Relaxed surfaces of CaRhIn4 (Pmma)

Miller indices refer to the conventional cell with roughly a = 8.7 Å, b = 4.2 Å, c = 7.5 Å. A slab's termination, or an adsorbate's site, needn't be the most stable one. Unless it was free, the lattice is the bulk crystal's, which may come from another functional.

A (211) slab with C added as an adsorbate (1 C, 6 Ca, 24 In and 6 Rh atoms), relaxed in RPBE with the first 22 atoms held:
37
Lattice="8.7893 0 0 4.2884 11.6594 0 0 0 22.6053" pbc="T T F"
In 9.516 4.252 6.374
Rh 7.791 2.196 6.624
In 6.331 4.454 6.697
In 5.1 1.556 6.763
In 11.89 11.143 6.858
In 8.782 10.106 6.955
Ca 11.433 7.624 7.078
In 8.051 7.07 7.156
In 5.668 9.213 7.282
Ca 1.791 1.174 7.474
In 3.408 4.389 8.038
Rh 5.332 6.544 8.052
In 7.592 1.922 9.233
Rh 10.078 11.323 9.201
In 9.75 8.611 9.847
Ca 9.32 5.104 9.877
In 7.323 10.79 9.915
In 4.501 1.883 10.053
In 6.645 7.713 10.053
In 5.967 4.635 10.19
Ca 3.97 10.321 10.229
In 3.54 6.814 10.259
In 1.427 1.877 10.807
Rh 3.217 4.093 10.94
In 9.837 11.043 12.049
Rh 7.923 8.897 12.064
Ca 7.195 2.574 12.68
In 7.703 6.216 12.838
In 5.299 8.274 12.989
Ca 10.667 7.829 13.057
In 10.307 4.418 13.199
In 4.64 5.272 13.166
In 6.827 11.052 13.194
Rh 1.257 1.722 13.515
In 4.025 2.248 13.485
In 12.215 10.709 14.035
C 8.621 1.162 14.395

A (211) slab with C added as an adsorbate (1 C, 6 Ca, 24 In and 6 Rh atoms), relaxed in RPBE with the first 22 atoms held:
37
Lattice="8.7893 0 0 4.2884 11.6594 0 0 0 22.6053" pbc="T T F"
In 9.516 4.252 6.374
Rh 7.791 2.196 6.624
In 6.331 4.454 6.697
In 5.1 1.556 6.763
In 11.89 11.143 6.858
In 8.782 10.106 6.955
Ca 11.433 7.624 7.078
In 8.051 7.07 7.156
In 5.668 9.213 7.282
Ca 1.791 1.174 7.474
In 3.408 4.389 8.038
Rh 5.332 6.544 8.052
In 7.592 1.922 9.233
Rh 10.078 11.323 9.201
In 9.75 8.611 9.847
Ca 9.32 5.104 9.877
In 7.323 10.79 9.915
In 4.501 1.883 10.053
In 6.645 7.713 10.053
In 5.967 4.635 10.19
Ca 3.97 10.321 10.229
In 3.54 6.814 10.259
In 1.401 1.851 10.913
Rh 3.217 4.096 10.931
Rh 7.994 8.795 12.065
In 9.838 11.022 12.064
Ca 7.052 2.606 12.729
In 7.646 6.157 12.814
In 5.243 8.258 12.91
Ca 10.677 7.851 13.061
In 10.311 4.456 13.164
In 4.6 5.245 13.152
In 3.823 2.071 13.299
In 6.996 10.789 13.535
Rh 1.108 1.432 13.61
In 12.546 10.95 13.594
C 9.051 2.859 14.252

A (211) slab with C added as an adsorbate (1 C, 6 Ca, 24 In and 6 Rh atoms), relaxed in RPBE with the first 22 atoms held:
37
Lattice="8.7893 0 0 4.2884 11.6594 0 0 0 22.6053" pbc="T T F"
In 9.516 4.252 6.374
Rh 7.791 2.196 6.624
In 6.331 4.454 6.697
In 5.1 1.556 6.763
In 11.89 11.143 6.858
In 8.782 10.106 6.955
Ca 11.433 7.624 7.078
In 8.051 7.07 7.156
In 5.668 9.213 7.282
Ca 1.791 1.174 7.474
In 3.408 4.389 8.038
Rh 5.332 6.544 8.052
In 7.592 1.922 9.233
Rh 10.078 11.323 9.201
In 9.75 8.611 9.847
Ca 9.32 5.104 9.877
In 7.323 10.79 9.915
In 4.501 1.883 10.053
In 6.645 7.713 10.053
In 5.967 4.635 10.19
Ca 3.97 10.321 10.229
In 3.54 6.814 10.259
In 1.439 1.854 10.798
Rh 3.228 4.07 11.026
Rh 7.946 9.028 12.04
In 10.077 11.003 12.014
Ca 7.449 3.034 12.702
C 12.167 9.928 12.735
In 7.761 6.424 12.859
In 5.288 8.612 12.865
Ca 10.779 7.998 13.149
In 4.674 5.549 13.159
In 10.418 4.64 13.323
In 7.216 11.263 13.314
Rh 1.588 1.963 13.401
In 4.273 2.427 13.352
In 8.581 0.079 13.694

A (211) slab with C added as an adsorbate (1 C, 6 Ca, 24 In and 6 Rh atoms), relaxed in RPBE with the first 22 atoms held:
37
Lattice="8.7893 0 0 4.2884 11.6594 0 0 0 22.6053" pbc="T T F"
In 9.516 4.252 6.374
Rh 7.791 2.196 6.624
In 6.331 4.454 6.697
In 5.1 1.556 6.763
In 11.89 11.143 6.858
In 8.782 10.106 6.955
Ca 11.433 7.624 7.078
In 8.051 7.07 7.156
In 5.668 9.213 7.282
Ca 1.791 1.174 7.474
In 3.408 4.389 8.038
Rh 5.332 6.544 8.052
In 7.592 1.922 9.233
Rh 10.078 11.323 9.201
In 9.75 8.611 9.847
Ca 9.32 5.104 9.877
In 7.323 10.79 9.915
In 4.501 1.883 10.053
In 6.645 7.713 10.053
In 5.967 4.635 10.19
Ca 3.97 10.321 10.229
In 3.54 6.814 10.259
In 1.376 1.794 10.911
Rh 3.163 4.062 10.874
C 2.347 5.532 11.89
Rh 7.908 8.899 12.049
In 9.862 10.977 12.067
Ca 7.126 2.479 12.611
In 7.525 6.233 12.838
In 5.185 8.356 12.935
Ca 10.598 7.663 13.034
In 3.794 2.258 13.295
In 4.462 5.276 13.316
Rh 1.123 1.504 13.525
In 9.986 4.207 13.52
In 6.949 10.973 13.459
In 12.506 11.092 13.739

A (211) slab (6 Ca, 24 In and 6 Rh atoms), relaxed in RPBE with the first 22 atoms held:
36
Lattice="8.7893 0 0 4.2884 11.6594 0 0 0 22.6053" pbc="T T F"
In 9.516 4.252 6.374
Rh 7.791 2.196 6.624
In 6.331 4.454 6.697
In 5.1 1.556 6.763
In 11.89 11.143 6.858
In 8.782 10.106 6.955
Ca 11.433 7.624 7.078
In 8.051 7.07 7.156
In 5.668 9.213 7.282
Ca 1.791 1.174 7.474
In 3.408 4.389 8.038
Rh 5.332 6.544 8.052
In 7.592 1.922 9.233
Rh 10.078 11.323 9.201
In 9.75 8.611 9.847
Ca 9.32 5.104 9.877
In 7.323 10.79 9.915
In 4.501 1.883 10.053
In 6.645 7.713 10.053
In 5.967 4.635 10.19
Ca 3.97 10.321 10.229
In 3.54 6.814 10.259
In 1.414 1.83 10.871
Rh 3.212 4.103 10.93
Rh 7.968 8.882 12.054
In 9.884 11.047 12.07
Ca 7.221 2.584 12.629
In 7.636 6.226 12.829
In 5.242 8.356 12.945
Ca 10.659 7.821 13.029
In 4.532 5.32 13.145
In 3.915 2.201 13.333
In 10.199 4.28 13.262
In 6.965 10.971 13.409
Rh 1.218 1.571 13.479
In 12.575 11.167 13.722

A (001) slab (2 Ca, 8 In and 2 Rh atoms), relaxed in RPBE:
12
Lattice="4.3412 0 0 0 8.8852 0 0 0 21.1574" pbc="T T F"
Ca 0 2.221 7.76
In 2.171 5.022 7.945
In 2.171 8.306 7.945
Rh 0 6.664 9.02
In 2.171 2.221 10.266
In 0 0 10.579
In 0 4.443 10.579
In 2.171 6.664 10.892
Rh 0 2.221 12.138
In 2.171 0.58 13.212
In 2.171 3.863 13.212
Ca 0 6.664 13.397

A (001) slab with C added as an adsorbate (1 C, 4 Ca, 16 In and 4 Rh atoms), relaxed in RPBE with the first 14 atoms held:
25
Lattice="8.6824 0 0 0 8.8852 0 0 0 21.1574" pbc="T T F"
Ca 0 2.221 6.51
Ca 4.341 2.221 6.51
In 2.171 5.022 6.695
In 6.512 5.022 6.695
In 2.171 8.306 6.695
In 6.512 8.306 6.695
Rh 0 6.664 7.77
Rh 4.341 6.664 7.77
In 2.171 2.221 9.016
In 6.512 2.221 9.016
In 0 0 9.329
In 4.341 0 9.329
In 0 4.443 9.329
In 4.341 4.443 9.329
In 2.179 6.656 9.619
In 6.503 6.656 9.619
Rh 4.341 2.224 10.916
Rh 0 2.233 10.999
C 0 0.362 11.677
In 2.151 3.88 11.941
In 6.531 3.88 11.941
In 2.317 0.544 12.12
In 6.366 0.544 12.12
Ca 4.341 6.621 12.139
Ca 0 6.855 12.141

A (001) slab with C added as an adsorbate (1 C, 4 Ca, 16 In and 4 Rh atoms), relaxed in RPBE with the first 14 atoms held:
25
Lattice="8.6824 0 0 0 8.8852 0 0 0 21.1574" pbc="T T F"
Ca 0 2.221 6.51
Ca 4.341 2.221 6.51
In 2.171 5.022 6.695
In 6.512 5.022 6.695
In 2.171 8.306 6.695
In 6.512 8.306 6.695
Rh 0 6.664 7.77
Rh 4.341 6.664 7.77
In 2.171 2.221 9.016
In 6.512 2.221 9.016
In 0 0 9.329
In 4.341 0 9.329
In 0 4.443 9.329
In 4.341 4.443 9.329
In 2.171 6.664 9.593
In 6.512 6.664 9.663
Rh 4.607 2.221 11.023
Rh 8.417 2.221 11.023
C 6.512 2.221 11.444
In 2.171 0.602 11.979
In 2.171 3.841 11.979
Ca 0.167 6.664 12.184
Ca 4.175 6.664 12.184
In 6.512 0.092 12.304
In 6.512 4.351 12.304
